Relaxed structures from a DFT study of interstitial O in a stack of monoclinic ZrO2(010) between TiN(001) electrodes

They can include metastable forms and reference structures, such as a clean host or a free molecule. Learned potentials proposed many of the starting structures, and made any amorphous part.

A periodic cell (N60O113Ti60Zr56, net moment 0.9 μB), relaxed in r2SCAN:
289
Lattice="10.6607 0 0 3.6445 10.1684 0 0.1102 0.0105 29.9772" pbc="T T T"
Ti 3.183 0.568 0.048
Ti 9.683 1.402 0.019
N 7.651 1.871 0.041
Ti 5.628 2.332 -0.002
Ti 1.471 3.175 0.006
Ti 3.832 4.855 0.033
N 12.398 5.255 0.049
Ti 12.723 7.341 0.024
N 5.891 4.407 0.058
Ti 10.34 5.756 0.065
Ti 6.2 6.53 0.054
N 10.663 7.783 0.081
Ti 8.579 8.176 0.065
N 6.505 8.658 0.069
Ti 10.99 9.861 0.059
Ti 5.263 0.16 2.107
N 3.188 0.602 2.084
Ti 1.121 1.008 2.086
N 9.712 1.436 2.089
Ti 7.65 1.885 2.118
N 5.574 2.286 2.09
Ti 3.497 2.732 2.097
N 1.432 3.135 2.084
Ti 10.025 3.551 2.062
N 7.959 3.987 2.087
Ti 5.9 4.392 2.134
N 3.818 4.834 2.103
Ti 12.397 5.252 2.126
N 10.335 5.673 2.126
Ti 8.262 6.107 2.147
N 6.196 6.527 2.116
Ti 4.13 6.95 2.126
N 12.727 7.372 2.11
N 8.584 8.219 2.131
Ti 6.501 8.659 2.132
N 4.44 9.07 2.08
Ti 13.039 9.496 2.093
N 10.979 9.911 2.12
Ti 10.668 7.779 2.153
N 5.251 0.171 4.208
Ti 3.181 0.597 4.181
N 1.112 1.017 4.196
Ti 9.706 1.445 4.205
N 7.637 1.863 4.221
Ti 5.569 2.287 4.21
N 3.5 2.71 4.195
Ti 1.417 3.137 4.215
N 10.02 3.555 4.223
Ti 7.965 3.969 4.229
N 5.884 4.402 4.224
Ti 3.807 4.828 4.209
N 12.404 5.252 4.234
Ti 10.34 5.66 4.231
N 8.266 6.097 4.226
Ti 6.196 6.521 4.216
N 4.128 6.952 4.208
Ti 12.718 7.375 4.231
Ti 8.586 8.224 4.231
N 6.511 8.647 4.22
Ti 4.432 9.08 4.218
N 13.037 9.49 4.229
Ti 10.98 9.911 4.228
N 10.651 7.794 4.252
Ti 5.238 0.182 6.296
N 3.175 0.592 6.316
Ti 1.11 1.031 6.306
N 9.7 1.439 6.339
Ti 7.624 1.84 6.32
N 5.564 2.282 6.341
Ti 3.499 2.688 6.284
N 1.426 3.134 6.326
N 7.948 3.967 6.323
Ti 5.879 4.405 6.335
N 3.813 4.829 6.299
N 10.333 5.671 6.341
Ti 8.272 6.088 6.306
N 6.197 6.529 6.312
Ti 4.123 6.961 6.285
N 12.719 7.375 6.336
N 8.573 8.219 6.333
Ti 6.514 8.646 6.314
N 4.444 9.076 6.319
N 10.96 9.91 6.332
Ti 10.012 3.555 6.396
Ti 12.41 5.255 6.367
Ti 10.638 7.792 6.376
Ti 13.04 9.491 6.372
Ti 3.853 4.835 8.343
N 5.234 0.167 8.398
Ti 3.189 0.616 8.44
N 1.101 1.045 8.412
Ti 9.687 1.432 8.405
Ti 5.516 2.23 8.432
N 3.494 2.702 8.379
Ti 1.498 3.069 8.378
Ti 7.904 3.943 8.367
Ti 10.262 5.664 8.389
N 8.268 6.079 8.38
Ti 6.197 6.555 8.375
N 4.133 6.962 8.358
Ti 12.8 7.406 8.386
Ti 8.507 8.251 8.382
Ti 4.498 9.064 8.375
Ti 10.899 9.953 8.378
N 7.605 1.826 8.46
N 5.883 4.406 8.469
N 12.422 5.272 8.498
N 10.622 7.784 8.511
N 6.506 8.643 8.506
N 9.998 3.552 8.575
N 13.059 9.499 8.567
O 3.056 0.487 10.407
O 3.894 4.831 10.405
O 6.247 6.545 10.411
O 4.514 9.087 10.445
O 1.388 3.243 10.47
O 7.848 3.722 10.527
O 11.062 9.78 10.459
O 5.612 2.407 10.589
O 12.634 7.465 10.637
O 8.456 8.224 10.562
O 9.488 1.469 10.652
Zr 5.887 4.577 10.701
Zr 2.029 5.34 10.691
O 10.483 5.621 10.662
Zr 10.376 7.778 10.685
Zr 9.84 3.615 10.783
Zr 13.273 9.502 10.865
Zr 6.449 8.508 11.007
Zr 7.215 1.511 11.287
Zr 1.811 1.493 11.543
O 10.8 3.057 12.637
O 0.494 0.349 12.656
O 5.461 4.728 12.728
O 6.778 9.812 12.745
O 12.279 9.949 12.712
O 6.011 0.519 12.765
O 2.41 5.294 12.771
O 5.357 7.582 12.762
O 10.557 7.635 12.775
O 8.281 5.2 12.857
O 2.811 2.378 13.007
O 7.973 2.461 13.006
Zr 9.714 1.421 13.705
Zr 4.141 6.124 13.717
Zr 4.402 1.191 13.784
Zr 9.407 6.357 13.94
Zr 1.449 3.867 14.108
Zr 6.929 4.123 14.062
Zr 10.818 9.314 14.078
Zr 5.469 9.101 14.183
O 4.948 2.888 14.73
O 3.762 7.926 14.727
O 9.023 8.157 14.738
O 10.805 5.355 15.047
O 10.293 2.835 15.086
O 8.614 0.38 15.221
O 5.435 5.383 15.223
O 0.627 0.264 15.318
O 3.306 0.293 15.277
O 2.809 5.264 15.253
O 5.95 0.337 15.371
O 8.087 5.417 15.377
O 11.765 8.025 15.539
O 2.217 2.843 15.614
O 7.463 2.953 15.685
O 6.449 8.009 15.654
Zr 3.991 3.878 16.284
Zr 13.523 9.084 16.252
Zr 9.219 3.894 16.422
Zr 8.214 9.109 16.377
Zr 11.926 6.281 16.721
Zr 1.956 1.152 16.81
Zr 7.29 1.198 16.808
Zr 6.555 6.276 16.796
O 2.93 7.347 17.384
O 3.768 2.207 17.474
O 8.266 7.365 17.457
O 9.021 2.249 17.576
O 5.118 4.865 17.789
O 10.462 4.911 17.751
O 4.18 9.934 17.823
O 2.446 4.874 17.898
O 12.185 9.943 17.857
O 6.842 9.961 17.944
O 9.514 9.958 17.87
O 7.785 4.884 17.953
O 1.055 2.274 18.215
O 10.938 7.331 18.216
O 6.375 2.277 18.26
O 5.588 7.31 18.279
Zr 3.836 6.234 18.91
Zr 9.207 6.259 18.947
Zr 10.012 1.142 18.972
Zr 4.668 1.179 19.001
Zr 6.479 4.001 19.396
Zr 11.816 3.983 19.397
Zr 5.591 9.045 19.406
Zr 10.936 9.063 19.374
O 3.846 7.964 20.046
O 4.738 2.902 20.114
O 10.077 2.891 20.098
O 9.198 7.985 20.102
O 8.723 0.274 20.421
O 2.56 5.37 20.436
O 7.911 5.389 20.446
O 0.747 0.275 20.482
O 3.418 0.287 20.532
O 6.076 0.287 20.5
O 5.218 5.375 20.477
O 10.566 5.362 20.47
O 2.071 2.863 20.832
O 7.403 2.9 20.838
O 11.836 7.962 20.833
O 6.553 8.013 20.874
Zr 3.753 3.978 21.538
Zr 13.571 9.02 21.521
Zr 9.129 3.95 21.567
Zr 8.293 9.069 21.583
Zr 7.32 1.224 22.018
Zr 6.485 6.256 21.964
Zr 11.78 6.273 22.04
Zr 2.003 1.128 22.061
O 2.802 7.347 22.72
O 3.654 2.335 22.785
O 9.023 2.261 22.782
O 8.154 7.393 22.801
O 5.051 4.844 23.043
O 7.677 4.862 23.024
O 10.365 4.896 23.021
O 4.18 9.891 22.956
O 9.511 10.069 23.015
O 2.385 4.824 23.086
O 12.155 9.924 23.052
O 5.444 7.325 23.341
O 0.935 2.24 23.399
O 10.78 7.414 23.443
O 6.867 10.066 23.377
O 6.372 2.333 23.505
Zr 10.018 0.973 24.122
Zr 9.122 6.148 24.084
Zr 4.725 1.341 24.23
Zr 3.784 6.217 24.152
Zr 10.869 9.197 24.583
Zr 1.482 3.696 24.686
Zr 6.323 4.206 24.657
Zr 5.693 8.809 24.702
O 8.649 0.435 25.532
O 7.864 5.261 25.516
O 4.001 7.781 25.532
O 5.673 0.01 25.611
O 0.83 0.241 25.552
O 5.081 2.855 25.604
O 2.401 5.469 25.577
O 5.127 5.512 25.613
O 2.618 2.355 25.716
O 10.686 4.519 25.821
O 9.711 7.12 25.799
O 12.044 8.205 25.831
O 6.933 7.992 25.861
Zr 11.565 6.406 26.604
Zr 8.16 6.449 27.254
Zr 4.445 6.778 27.302
Zr 12.945 9.482 27.262
Zr 1.377 0.989 27.354
Zr 3.846 2.967 27.375
Zr 10.022 3.553 27.65
Zr 5.463 0.053 27.685
O 3.377 0.767 27.812
O 9.972 1.372 27.851
O 1.559 3.044 27.934
O 8.181 4.218 27.92
O 12.992 7.325 27.911
O 4.375 9.12 27.895
O 5.596 2.129 28.007
O 3.924 4.881 27.961
O 10.288 5.729 28.023
O 6.295 6.54 28.029
O 11.11 9.853 27.988
O 8.677 8.268 28.055
N 5.378 0.155 29.944
N 1.253 1.008 29.893
N 3.625 2.751 29.9
N 10.135 3.558 29.865
Ti 8.004 4.045 29.939
N 4.254 6.959 29.915
N 13.141 9.482 29.919
N 8.362 6.137 29.972
Ti 4.565 9.046 29.954

A periodic cell (N60O112Ti60Zr56, net moment 0.9 μB), relaxed in r2SCAN:
288
Lattice="10.6607 0 0 3.6445 10.1684 0 0.1102 0.0105 29.9772" pbc="T T T"
Ti 3.094 0.647 0.012
Ti 9.663 1.517 0.027
N 7.595 1.941 0.047
Ti 5.567 2.397 0.003
Ti 3.787 4.9 0.032
Ti 10.292 5.768 0.034
N 5.854 4.454 0.064
N 12.361 5.3 0.052
Ti 6.165 6.569 0.066
Ti 12.675 7.343 0.056
N 10.622 7.844 0.073
Ti 8.544 8.227 0.065
N 6.46 8.705 0.059
Ti 10.902 9.991 0.061
Ti 12.988 9.547 2.047
Ti 5.219 0.214 2.104
N 3.138 0.654 2.073
Ti 1.069 1.058 2.076
N 9.668 1.491 2.087
Ti 7.606 1.944 2.127
N 5.525 2.338 2.096
Ti 3.447 2.781 2.101
N 1.384 3.183 2.074
Ti 9.979 3.606 2.053
N 7.92 4.037 2.082
Ti 5.863 4.438 2.136
N 3.778 4.879 2.105
Ti 12.355 5.296 2.129
N 10.295 5.726 2.116
Ti 8.228 6.149 2.14
N 6.16 6.573 2.118
Ti 4.093 6.993 2.128
N 12.685 7.415 2.114
Ti 10.625 7.834 2.133
N 8.542 8.267 2.124
Ti 6.462 8.71 2.126
N 4.398 9.117 2.072
N 10.93 9.967 2.12
N 5.209 0.216 4.206
Ti 3.138 0.641 4.186
N 1.072 1.062 4.191
Ti 9.67 1.483 4.209
N 7.597 1.91 4.222
Ti 5.525 2.332 4.212
N 3.458 2.754 4.196
Ti 1.375 3.179 4.217
N 9.981 3.6 4.221
Ti 7.929 4.015 4.241
N 5.846 4.444 4.224
Ti 3.768 4.87 4.212
N 12.366 5.295 4.234
Ti 10.302 5.707 4.234
N 8.23 6.139 4.222
Ti 6.162 6.562 4.209
N 4.091 6.994 4.207
Ti 12.676 7.425 4.226
N 10.612 7.839 4.243
Ti 8.549 8.266 4.221
N 6.472 8.69 4.215
Ti 4.389 9.127 4.214
N 12.997 9.536 4.219
Ti 10.942 9.955 4.229
Ti 5.2 0.22 6.294
N 3.138 0.629 6.317
Ti 1.073 1.066 6.307
N 9.665 1.477 6.339
Ti 7.589 1.877 6.318
N 5.527 2.319 6.342
Ti 3.461 2.725 6.285
N 1.389 3.172 6.327
N 7.912 4.005 6.326
Ti 5.843 4.442 6.337
N 3.777 4.866 6.3
N 10.297 5.71 6.338
Ti 8.237 6.126 6.304
N 6.162 6.566 6.31
Ti 4.086 7.001 6.279
N 12.683 7.415 6.331
N 8.538 8.256 6.33
Ti 6.478 8.683 6.308
N 4.407 9.114 6.315
N 10.924 9.947 6.33
Ti 9.976 3.594 6.396
Ti 12.374 5.295 6.367
Ti 10.605 7.83 6.373
Ti 13.005 9.529 6.381
Ti 3.816 4.868 8.343
N 5.202 0.198 8.396
Ti 3.155 0.647 8.438
N 1.068 1.079 8.418
Ti 9.658 1.469 8.406
Ti 5.481 2.261 8.428
N 3.459 2.735 8.383
Ti 1.46 3.108 8.379
Ti 7.878 3.972 8.366
Ti 10.232 5.692 8.387
N 8.235 6.113 8.377
Ti 6.166 6.586 8.374
N 4.101 6.994 8.355
Ti 12.767 7.434 8.383
Ti 8.474 8.281 8.38
Ti 4.469 9.091 8.37
Ti 10.866 9.987 8.373
N 7.571 1.856 8.467
N 5.851 4.435 8.468
N 12.39 5.305 8.502
N 10.589 7.815 8.512
N 6.476 8.672 8.501
N 9.963 3.586 8.592
N 13.029 9.529 8.566
O 3.026 0.504 10.417
O 3.868 4.862 10.411
O 6.227 6.562 10.409
O 4.49 9.095 10.443
O 1.352 3.282 10.473
O 7.816 3.737 10.53
O 11.039 9.804 10.461
O 5.582 2.422 10.598
O 12.606 7.487 10.63
O 8.432 8.246 10.556
O 9.467 1.495 10.666
Zr 5.858 4.593 10.691
Zr 2.003 5.37 10.7
O 10.456 5.649 10.664
Zr 10.35 7.805 10.684
Zr 9.802 3.654 10.82
Zr 13.254 9.518 10.849
Zr 6.426 8.523 11.011
Zr 7.195 1.53 11.272
Zr 1.785 1.533 11.527
O 10.801 3.066 12.647
O 0.515 0.368 12.662
O 5.493 4.723 12.736
O 12.301 9.919 12.723
O 6.031 0.504 12.772
O 2.417 5.287 12.781
O 5.346 7.568 12.761
O 10.569 7.619 12.772
O 6.813 9.765 12.76
O 8.348 5.141 12.854
O 2.821 2.362 13.002
O 7.982 2.442 13.004
Zr 9.723 1.405 13.699
Zr 4.16 6.093 13.724
Zr 4.413 1.16 13.772
Zr 9.453 6.316 13.942
Zr 1.483 3.834 14.12
Zr 6.957 4.086 14.065
Zr 10.849 9.284 14.087
Zr 5.51 9.06 14.2
O 4.984 2.856 14.717
O 3.8 7.884 14.758
O 9.067 8.111 14.752
O 10.336 2.792 15.093
O 10.841 5.321 15.059
O 8.662 0.338 15.238
O 5.465 5.344 15.236
O 0.679 0.215 15.338
O 3.353 0.251 15.281
O 2.841 5.221 15.261
O 5.995 0.297 15.386
O 8.119 5.373 15.373
O 2.26 2.799 15.624
O 11.802 7.989 15.559
O 7.497 2.907 15.695
O 6.495 7.962 15.658
Zr 4.036 3.832 16.287
Zr 13.571 9.04 16.264
Zr 9.255 3.844 16.428
Zr 8.262 9.064 16.384
Zr 11.966 6.246 16.733
Zr 2.005 1.102 16.812
Zr 7.341 1.146 16.822
Zr 6.602 6.223 16.8
O 2.973 7.3 17.403
O 3.83 2.152 17.472
O 8.314 7.313 17.462
O 9.081 2.191 17.578
O 10.511 4.863 17.748
O 5.171 4.81 17.8
O 4.227 9.875 17.838
O 2.5 4.823 17.903
O 6.89 9.907 17.939
O 9.565 9.904 17.886
O 12.232 9.902 17.916
O 7.831 4.832 17.961
O 1.097 2.209 18.224
O 10.992 7.282 18.25
O 6.444 2.216 18.286
O 5.63 7.26 18.284
Zr 3.893 6.18 18.911
Zr 4.724 1.123 19.008
Zr 10.054 1.071 18.992
Zr 9.255 6.209 18.953
Zr 6.538 3.933 19.419
Zr 11.867 3.924 19.378
Zr 5.647 8.995 19.404
Zr 10.97 9.018 19.421
O 10.12 2.825 20.087
O 4.777 2.864 20.09
O 3.89 7.916 20.072
O 9.237 7.928 20.108
O 2.613 5.327 20.44
O 0.805 0.219 20.48
O 3.455 0.224 20.506
O 6.122 0.232 20.54
O 8.785 0.212 20.529
O 5.28 5.323 20.492
O 7.973 5.309 20.457
O 10.621 5.299 20.454
O 2.115 2.824 20.825
O 7.435 2.821 20.896
O 6.609 7.942 20.873
O 11.856 7.931 20.906
Zr 3.818 3.924 21.537
Zr 9.183 3.847 21.562
Zr 13.644 8.946 21.552
Zr 8.317 9.014 21.593
Zr 2.052 1.078 22.037
Zr 6.573 6.19 21.975
Zr 11.855 6.165 22.002
Zr 7.411 1.153 22.13
O 3.746 2.24 22.699
O 2.841 7.284 22.719
O 9.118 2.186 22.82
O 8.252 7.323 22.832
O 10.462 4.749 22.982
O 4.208 9.869 22.96
O 9.545 10.014 23.026
O 2.451 4.752 23.092
O 5.118 4.772 23.053
O 7.759 4.779 23.05
O 5.483 7.256 23.3
O 6.926 9.979 23.305
O 1.006 2.199 23.381
O 10.861 7.23 23.476
O 12.152 9.98 23.478
O 6.432 2.284 23.564
Zr 9.211 5.954 24.121
Zr 3.828 6.161 24.146
Zr 4.732 1.357 24.246
Zr 10.207 0.974 24.256
Zr 10.577 8.945 24.553
Zr 12.029 3.744 24.677
Zr 6.349 4.165 24.689
Zr 5.795 8.73 24.668
O 1.193 0.203 25.423
O 7.877 5.253 25.537
O 2.345 5.58 25.547
O 4.054 7.758 25.477
O 2.689 2.565 25.594
O 5.146 2.81 25.633
O 10.582 4.866 25.638
O 5.118 5.455 25.63
O 9.204 10.152 25.613
O 9.672 7.31 25.699
O 10.496 2.364 25.851
O 6.978 7.887 25.898
O 11.968 8.597 25.939
Zr 11.551 6.604 26.516
Zr 8.073 6.569 27.222
Zr 1.166 1.041 27.279
Zr 4.416 6.794 27.28
Zr 3.762 3.011 27.351
Zr 10.032 3.721 27.507
Zr 5.363 0.145 27.698
Zr 12.888 9.422 27.69
O 3.263 0.863 27.787
O 1.507 3.117 27.892
O 8.178 4.275 27.915
O 12.99 7.289 27.904
O 4.392 9.132 27.893
O 5.517 2.207 28.03
O 3.888 4.919 27.968
O 10.346 5.819 27.959
O 6.249 6.557 28.043
O 8.669 8.327 28.049
O 11.006 10.102 27.987
N 10.092 3.615 29.84
N 5.304 0.222 29.95
N 1.181 1.067 29.886
N 3.563 2.806 29.908
Ti 7.982 4.07 29.892
N 4.214 7.003 29.926
Ti 4.556 9.074 29.948
N 13.085 9.55 29.896
Ti 1.531 3.256 29.961
N 8.332 6.186 29.959
